Relaxed point defects in ZrMgS3 (C2/m)

Each is one defect in a periodic cell, named by the atoms that it adds and removes. Nearby atoms may have rearranged, and its site needn't be the most stable one. Unless it was free, the lattice is the bulk crystal's, which may come from another functional.

One S vacancy (Mg12S35Zr12), relaxed in r2SCAN+rVV10:
59
Lattice="-7.4019 -5.6887 -5.9613 -14.8039 0 -11.9226 4.1046 0 -11.9074" pbc="T T T"
S -17.055 -5.606 -28.338
Mg -15.927 -4.052 -26.663
Zr -13.823 -3.871 -23.819
S -19.126 -5.683 -22.353
S -12.745 -5.668 -22.356
S -15.913 -3.611 -22.366
S -12.757 -2.046 -22.367
S -9.622 -3.582 -22.319
Mg -18.035 -3.885 -20.882
Mg -11.721 -3.821 -20.835
Mg -8.591 -1.823 -20.819
S -10.592 -5.662 -19.372
S -16.975 -5.67 -19.346
S -13.85 -3.618 -19.349
S -7.512 -3.608 -19.322
S -10.686 -2.05 -19.326
S -7.443 -0.039 -19.304
Zr -9.585 -3.849 -17.858
Zr -12.769 -1.817 -17.855
Zr -15.878 -3.94 -17.846
Zr -6.414 -1.822 -17.835
S -18.113 -3.538 -16.478
S -14.901 -5.683 -16.36
S -8.527 -5.684 -16.417
S -11.667 -3.619 -16.388
S -14.852 -2.073 -16.402
S -8.482 -2.081 -16.362
S -5.211 -3.52 -16.331
Mg -7.481 -3.883 -14.87
Mg -13.788 -3.835 -14.895
Mg -10.622 -1.83 -14.893
Mg -4.531 -1.688 -14.694
S -3.294 -3.53 -13.468
S -6.366 -5.686 -13.397
S -15.889 -3.608 -13.401
S -9.61 -3.62 -13.376
S -0.162 -2.125 -13.444
S -12.749 -2.042 -13.412
S -12.776 -5.671 -13.332
S -6.504 -2.085 -13.349
Zr -5.369 -3.891 -11.895
Zr -11.682 -3.844 -11.924
Zr -14.775 -1.813 -11.907
Zr -8.569 -1.796 -11.887
Zr -2.188 -1.798 -11.907
S -10.731 -5.687 -10.408
S -7.433 -3.61 -10.427
S -4.263 -2.081 -10.429
S -10.607 -2.046 -10.414
Mg -9.567 -3.839 -8.975
Mg 0.02 -1.816 -8.997
Mg -6.382 -1.822 -8.936
S -2.059 -2.041 -7.528
S -8.467 -2.088 -7.422
S -5.367 -3.492 -7.316
Zr -3.963 -1.702 -6.177
Zr -7.553 -4.078 -6.134
Mg -2.182 -1.896 -3.023
S -1.122 -0.07 -1.549
